Relaxed structures from a DFT study of SiClF3 adsorbed on Si-terminated MnP-type RhSi(011) (axes b < a < c)

They can include metastable forms and reference structures, such as a clean host or a free molecule. Learned potentials proposed many of the starting structures, and made any amorphous part.

A slab (ClF3Rh48Si49), relaxed in rev-vdW-DF2 with the first 48 atoms held:
101
Lattice="13.2151 0 0 -5.5688 11.9845 0 0 0 25" pbc="T T F"
Si 12.645 1.027 6
Si 5.431 1.414 6
Si 7.949 4.023 6
Si 0.735 4.41 6
Si 3.253 7.019 6
Si 9.255 7.406 6
Si -1.443 10.016 6
Si 4.559 10.403 6
Rh 10.353 0.718 6.726
Rh 1.421 2.201 6.726
Rh 5.657 3.714 6.726
Rh 9.94 5.197 6.726
Rh 0.961 6.71 6.726
Rh 5.244 8.194 6.726
Rh -3.735 9.707 6.726
Rh 0.548 11.19 6.726
Rh 3.475 0.243 6.992
Rh 7.711 1.756 6.992
Rh -1.221 3.239 6.992
Rh 3.015 4.752 6.992
Rh 7.298 6.235 6.992
Rh -1.681 7.748 6.992
Rh 2.602 9.231 6.992
Rh 6.838 10.744 6.992
Si 3.701 2.543 7.718
Si 9.702 2.93 7.718
Si -0.995 5.539 7.718
Si 5.006 5.926 7.718
Si 7.524 8.535 7.718
Si 0.31 8.922 7.718
Si 2.828 11.531 7.718
Si -4.386 11.918 7.718
Si 0.161 2.173 8.795
Si 6.162 2.559 8.795
Si 8.68 5.169 8.795
Si 1.466 5.556 8.795
Si 3.984 8.165 8.795
Si -3.23 8.552 8.795
Si -0.712 11.161 8.795
Si 5.289 11.548 8.795
Rh 6.848 0.35 9.521
Rh 11.084 1.863 9.521
Rh 2.152 3.346 9.521
Rh 6.388 4.859 9.521
Rh -2.544 6.343 9.521
Rh 1.692 7.856 9.521
Rh 5.975 9.339 9.521
Rh -3.004 10.852 9.521
Rh 4.223 1.395 9.73
Rh 8.442 2.92 9.73
Rh -0.473 4.392 9.731
Rh 3.746 5.916 9.732
Rh 8.046 7.388 9.73
Rh -0.95 8.912 9.731
Rh 3.35 10.383 9.73
Rh 7.569 11.908 9.731
Si 9.127 0.709 10.481
Si 1.929 1.085 10.485
Si 4.429 3.705 10.485
Si 10.449 4.081 10.485
Si -0.266 6.701 10.485
Si 5.753 7.078 10.484
Si 8.253 9.697 10.485
Si 1.057 10.073 10.484
Si 5.622 0.476 11.663
Si 11.714 0.806 11.664
Si 0.926 3.472 11.664
Si 7.018 3.803 11.664
Si 9.447 6.468 11.664
Si 2.321 6.798 11.665
Si 4.75 9.464 11.664
Si -2.375 9.794 11.664
Rh 3.322 0.181 12.266
Rh 7.718 1.591 12.261
Rh -1.374 3.176 12.268
Rh 3.022 4.587 12.269
Rh 7.146 6.175 12.264
Rh -1.674 7.583 12.267
Rh 2.449 9.169 12.267
Rh 6.846 10.579 12.267
Rh 0.724 1.179 12.507
Rh 5.024 2.652 12.506
Rh 9.242 4.176 12.508
Rh 0.328 5.648 12.507
Rh 4.547 7.173 12.507
Rh 8.847 8.645 12.507
Rh -0.149 10.168 12.507
Rh 4.151 11.641 12.505
Si 9.945 1.962 13.042
Si 2.72 2.356 13.046
Si 5.248 4.961 13.039
Si -1.976 5.352 13.047
Si 0.553 7.954 13.045
Si 6.544 8.348 13.046
Si -4.142 10.95 13.046
Si 1.848 11.345 13.043
F 5.888 1.546 15.7
F 6.974 3.882 15.71
F 8.406 1.796 16.168
Si 6.985 2.453 16.384
Cl 6.599 2.625 18.353

A slab (ClF3Rh48Si49), relaxed in rev-vdW-DF2 with the first 48 atoms held:
101
Lattice="13.2151 0 0 -5.5688 11.9845 0 0 0 25" pbc="T T F"
Si 12.645 1.027 6
Si 5.431 1.414 6
Si 7.949 4.023 6
Si 0.735 4.41 6
Si 3.253 7.019 6
Si 9.255 7.406 6
Si -1.443 10.016 6
Si 4.559 10.403 6
Rh 10.353 0.718 6.726
Rh 1.421 2.201 6.726
Rh 5.657 3.714 6.726
Rh 9.94 5.197 6.726
Rh 0.961 6.71 6.726
Rh 5.244 8.194 6.726
Rh -3.735 9.707 6.726
Rh 0.548 11.19 6.726
Rh 3.475 0.243 6.992
Rh 7.711 1.756 6.992
Rh -1.221 3.239 6.992
Rh 3.015 4.752 6.992
Rh 7.298 6.235 6.992
Rh -1.681 7.748 6.992
Rh 2.602 9.231 6.992
Rh 6.838 10.744 6.992
Si 3.701 2.543 7.718
Si 9.702 2.93 7.718
Si -0.995 5.539 7.718
Si 5.006 5.926 7.718
Si 7.524 8.535 7.718
Si 0.31 8.922 7.718
Si 2.828 11.531 7.718
Si -4.386 11.918 7.718
Si 0.161 2.173 8.795
Si 6.162 2.559 8.795
Si 8.68 5.169 8.795
Si 1.466 5.556 8.795
Si 3.984 8.165 8.795
Si -3.23 8.552 8.795
Si -0.712 11.161 8.795
Si 5.289 11.548 8.795
Rh 6.848 0.35 9.521
Rh 11.084 1.863 9.521
Rh 2.152 3.346 9.521
Rh 6.388 4.859 9.521
Rh -2.544 6.343 9.521
Rh 1.692 7.856 9.521
Rh 5.975 9.339 9.521
Rh -3.004 10.852 9.521
Rh 4.222 1.396 9.731
Rh 8.442 2.919 9.732
Rh -0.473 4.392 9.73
Rh 3.746 5.916 9.731
Rh 8.046 7.388 9.73
Rh -0.95 8.912 9.731
Rh 3.349 10.383 9.73
Rh 7.569 11.909 9.729
Si 9.126 0.707 10.488
Si 1.929 1.085 10.485
Si 4.43 3.705 10.485
Si 10.449 4.082 10.484
Si -0.266 6.701 10.485
Si 5.753 7.077 10.484
Si 8.255 9.697 10.481
Si 1.056 10.073 10.483
Si 5.621 0.478 11.663
Si 11.714 0.808 11.664
Si 0.927 3.473 11.664
Si 7.017 3.802 11.664
Si 9.447 6.469 11.664
Si 2.321 6.799 11.664
Si 4.749 9.466 11.662
Si -2.374 9.795 11.664
Rh 3.322 0.181 12.268
Rh 7.719 1.591 12.27
Rh -1.373 3.18 12.265
Rh 3.023 4.588 12.268
Rh 7.145 6.173 12.266
Rh -1.673 7.584 12.267
Rh 2.45 9.17 12.267
Rh 6.846 10.581 12.26
Rh 0.723 1.18 12.508
Rh 5.023 2.652 12.508
Rh 9.243 4.178 12.507
Rh 0.328 5.649 12.507
Rh 4.547 7.173 12.507
Rh 8.847 8.645 12.505
Rh -0.15 10.168 12.506
Rh 4.152 11.642 12.514
Si 9.944 1.968 13.042
Si 2.72 2.357 13.047
Si 5.25 4.959 13.045
Si -1.975 5.353 13.046
Si 0.554 7.955 13.047
Si 6.545 8.348 13.04
Si -4.143 10.951 13.043
Si 1.843 11.346 13.042
F 11.7 0.947 15.76
Cl 4.645 10.363 15.851
F 7.559 10.836 16.176
Si 6.169 11.524 16.477
F 6.066 11.763 18.034

A slab (ClF3Rh48Si49), relaxed in rev-vdW-DF2 with the first 48 atoms held:
101
Lattice="13.2151 0 0 -5.5688 11.9845 0 0 0 25" pbc="T T F"
Si 12.645 1.027 6
Si 5.431 1.414 6
Si 7.949 4.023 6
Si 0.735 4.41 6
Si 3.253 7.019 6
Si 9.255 7.406 6
Si -1.443 10.016 6
Si 4.559 10.403 6
Rh 10.353 0.718 6.726
Rh 1.421 2.201 6.726
Rh 5.657 3.714 6.726
Rh 9.94 5.197 6.726
Rh 0.961 6.71 6.726
Rh 5.244 8.194 6.726
Rh -3.735 9.707 6.726
Rh 0.548 11.19 6.726
Rh 3.475 0.243 6.992
Rh 7.711 1.756 6.992
Rh -1.221 3.239 6.992
Rh 3.015 4.752 6.992
Rh 7.298 6.235 6.992
Rh -1.681 7.748 6.992
Rh 2.602 9.231 6.992
Rh 6.838 10.744 6.992
Si 3.701 2.543 7.718
Si 9.702 2.93 7.718
Si -0.995 5.539 7.718
Si 5.006 5.926 7.718
Si 7.524 8.535 7.718
Si 0.31 8.922 7.718
Si 2.828 11.531 7.718
Si -4.386 11.918 7.718
Si 0.161 2.173 8.795
Si 6.162 2.559 8.795
Si 8.68 5.169 8.795
Si 1.466 5.556 8.795
Si 3.984 8.165 8.795
Si -3.23 8.552 8.795
Si -0.712 11.161 8.795
Si 5.289 11.548 8.795
Rh 6.848 0.35 9.521
Rh 11.084 1.863 9.521
Rh 2.152 3.346 9.521
Rh 6.388 4.859 9.521
Rh -2.544 6.343 9.521
Rh 1.692 7.856 9.521
Rh 5.975 9.339 9.521
Rh -3.004 10.852 9.521
Rh 4.223 1.396 9.731
Rh 8.442 2.92 9.732
Rh -0.473 4.392 9.73
Rh 3.746 5.916 9.731
Rh 8.046 7.387 9.73
Rh -0.95 8.912 9.731
Rh 3.35 10.384 9.73
Rh 7.569 11.909 9.73
Si 9.125 0.708 10.485
Si 1.929 1.085 10.485
Si 4.43 3.705 10.485
Si 10.449 4.081 10.484
Si -0.266 6.701 10.485
Si 5.753 7.077 10.484
Si 8.254 9.697 10.481
Si 1.056 10.073 10.484
Si 5.622 0.476 11.664
Si 11.714 0.807 11.663
Si 0.928 3.472 11.664
Si 7.018 3.801 11.665
Si 9.446 6.468 11.664
Si 2.321 6.798 11.664
Si 4.749 9.464 11.663
Si -2.373 9.794 11.664
Rh 3.322 0.18 12.268
Rh 7.718 1.59 12.269
Rh -1.373 3.179 12.264
Rh 3.022 4.587 12.267
Rh 7.145 6.172 12.266
Rh -1.673 7.583 12.267
Rh 2.449 9.169 12.266
Rh 6.845 10.579 12.261
Rh 0.723 1.179 12.508
Rh 5.024 2.652 12.507
Rh 9.243 4.177 12.507
Rh 0.328 5.648 12.507
Rh 4.547 7.172 12.506
Rh 8.847 8.644 12.504
Rh -0.149 10.168 12.507
Rh 4.151 11.641 12.507
Si 9.944 1.965 13.039
Si 2.72 2.356 13.046
Si 5.249 4.958 13.045
Si -1.975 5.352 13.046
Si 0.554 7.954 13.046
Si 6.544 8.348 13.043
Si -4.143 10.95 13.041
Si 1.847 11.344 13.046
F 11.725 0.86 15.691
F 4.972 10.556 15.705
F 7.501 10.703 16.156
Si 6.111 11.421 16.375
Cl 5.747 11.623 18.346

A slab (ClF3Rh48Si49), relaxed in rev-vdW-DF2 with the first 48 atoms held:
101
Lattice="13.2151 0 0 -5.5688 11.9845 0 0 0 25" pbc="T T F"
Si 12.645 1.027 6
Si 5.431 1.414 6
Si 7.949 4.023 6
Si 0.735 4.41 6
Si 3.253 7.019 6
Si 9.255 7.406 6
Si -1.443 10.016 6
Si 4.559 10.403 6
Rh 10.353 0.718 6.726
Rh 1.421 2.201 6.726
Rh 5.657 3.714 6.726
Rh 9.94 5.197 6.726
Rh 0.961 6.71 6.726
Rh 5.244 8.194 6.726
Rh -3.735 9.707 6.726
Rh 0.548 11.19 6.726
Rh 3.475 0.243 6.992
Rh 7.711 1.756 6.992
Rh -1.221 3.239 6.992
Rh 3.015 4.752 6.992
Rh 7.298 6.235 6.992
Rh -1.681 7.748 6.992
Rh 2.602 9.231 6.992
Rh 6.838 10.744 6.992
Si 3.701 2.543 7.718
Si 9.702 2.93 7.718
Si -0.995 5.539 7.718
Si 5.006 5.926 7.718
Si 7.524 8.535 7.718
Si 0.31 8.922 7.718
Si 2.828 11.531 7.718
Si -4.386 11.918 7.718
Si 0.161 2.173 8.795
Si 6.162 2.559 8.795
Si 8.68 5.169 8.795
Si 1.466 5.556 8.795
Si 3.984 8.165 8.795
Si -3.23 8.552 8.795
Si -0.712 11.161 8.795
Si 5.289 11.548 8.795
Rh 6.848 0.35 9.521
Rh 11.084 1.863 9.521
Rh 2.152 3.346 9.521
Rh 6.388 4.859 9.521
Rh -2.544 6.343 9.521
Rh 1.692 7.856 9.521
Rh 5.975 9.339 9.521
Rh -3.004 10.852 9.521
Rh 4.222 1.396 9.732
Rh 8.442 2.919 9.73
Rh -0.472 4.392 9.729
Rh 3.746 5.916 9.73
Rh 8.046 7.388 9.731
Rh -0.95 8.911 9.731
Rh 3.35 10.384 9.731
Rh 7.569 11.907 9.73
Si 9.126 0.709 10.484
Si 1.928 1.084 10.488
Si 4.431 3.705 10.484
Si 10.448 4.082 10.481
Si -0.265 6.701 10.486
Si 5.753 7.077 10.485
Si 8.254 9.697 10.483
Si 1.057 10.073 10.485
Si 5.623 0.476 11.664
Si 11.716 0.806 11.662
Si 0.929 3.473 11.664
Si 7.018 3.803 11.664
Si 9.447 6.469 11.664
Si 2.323 6.799 11.664
Si 4.751 9.465 11.664
Si -2.372 9.793 11.662
Rh 3.323 0.18 12.271
Rh 7.72 1.591 12.266
Rh -1.372 3.177 12.26
Rh 3.026 4.589 12.264
Rh 7.146 6.173 12.267
Rh -1.672 7.583 12.268
Rh 2.451 9.169 12.268
Rh 6.848 10.58 12.267
Rh 0.726 1.182 12.514
Rh 5.027 2.652 12.507
Rh 9.245 4.176 12.505
Rh 0.329 5.647 12.508
Rh 4.548 7.173 12.507
Rh 8.848 8.643 12.506
Rh -0.147 10.168 12.508
Rh 4.153 11.64 12.508
Si 9.946 1.963 13.04
Si 2.727 2.357 13.041
Si 5.251 4.959 13.046
Si -1.975 5.352 13.043
Si 0.555 7.954 13.047
Si 6.545 8.349 13.047
Si -4.138 10.947 13.041
Si 1.849 11.345 13.046
F 1.047 3.567 15.741
Cl 12.615 1.1 15.841
F -1.46 3.922 16.178
Si -0.226 2.979 16.468
F 0.046 2.987 18.022

A slab (ClF3Rh48Si49), relaxed in rev-vdW-DF2 with the first 48 atoms held:
101
Lattice="13.2151 0 0 -5.5688 11.9845 0 0 0 25" pbc="T T F"
Si 12.645 1.027 6
Si 5.431 1.414 6
Si 7.949 4.023 6
Si 0.735 4.41 6
Si 3.253 7.019 6
Si 9.255 7.406 6
Si -1.443 10.016 6
Si 4.559 10.403 6
Rh 10.353 0.718 6.726
Rh 1.421 2.201 6.726
Rh 5.657 3.714 6.726
Rh 9.94 5.197 6.726
Rh 0.961 6.71 6.726
Rh 5.244 8.194 6.726
Rh -3.735 9.707 6.726
Rh 0.548 11.19 6.726
Rh 3.475 0.243 6.992
Rh 7.711 1.756 6.992
Rh -1.221 3.239 6.992
Rh 3.015 4.752 6.992
Rh 7.298 6.235 6.992
Rh -1.681 7.748 6.992
Rh 2.602 9.231 6.992
Rh 6.838 10.744 6.992
Si 3.701 2.543 7.718
Si 9.702 2.93 7.718
Si -0.995 5.539 7.718
Si 5.006 5.926 7.718
Si 7.524 8.535 7.718
Si 0.31 8.922 7.718
Si 2.828 11.531 7.718
Si -4.386 11.918 7.718
Si 0.161 2.173 8.795
Si 6.162 2.559 8.795
Si 8.68 5.169 8.795
Si 1.466 5.556 8.795
Si 3.984 8.165 8.795
Si -3.23 8.552 8.795
Si -0.712 11.161 8.795
Si 5.289 11.548 8.795
Rh 6.848 0.35 9.521
Rh 11.084 1.863 9.521
Rh 2.152 3.346 9.521
Rh 6.388 4.859 9.521
Rh -2.544 6.343 9.521
Rh 1.692 7.856 9.521
Rh 5.975 9.339 9.521
Rh -3.004 10.852 9.521
Rh 4.223 1.396 9.731
Rh 8.441 2.919 9.729
Rh -0.474 4.392 9.731
Rh 3.746 5.916 9.73
Rh 8.046 7.388 9.731
Rh -0.95 8.912 9.731
Rh 3.35 10.383 9.731
Rh 7.569 11.908 9.731
Si 9.126 0.708 10.482
Si 1.929 1.084 10.485
Si 4.431 3.705 10.483
Si 10.445 4.08 10.488
Si -0.265 6.702 10.483
Si 5.753 7.078 10.483
Si 8.254 9.697 10.485
Si 1.057 10.073 10.486
Si 5.624 0.476 11.664
Si 11.717 0.805 11.663
Si 0.927 3.471 11.664
Si 7.021 3.803 11.662
Si 9.447 6.47 11.664
Si 2.324 6.801 11.663
Si 4.752 9.464 11.664
Si -2.373 9.795 11.664
Rh 3.324 0.181 12.268
Rh 7.72 1.592 12.265
Rh -1.373 3.177 12.268
Rh 3.023 4.588 12.264
Rh 7.146 6.174 12.265
Rh -1.67 7.585 12.267
Rh 2.451 9.17 12.269
Rh 6.847 10.58 12.268
Rh 0.725 1.179 12.509
Rh 5.026 2.652 12.506
Rh 9.247 4.179 12.518
Rh 0.333 5.649 12.504
Rh 4.548 7.173 12.508
Rh 8.848 8.644 12.508
Rh -0.147 10.169 12.508
Rh 4.152 11.639 12.504
Si 9.948 1.958 13.037
Si 2.722 2.357 13.045
Si 5.248 4.959 13.039
Si -1.965 5.355 13.036
Si 0.556 7.955 13.046
Si 6.545 8.35 13.047
Si -4.141 10.95 13.046
Si 1.849 11.346 13.048
Cl 8.166 4.672 15.831
F 10.082 2.456 16.286
F -2.132 4.819 16.3
Si 9.826 3.955 16.717
F 9.688 4.004 18.287
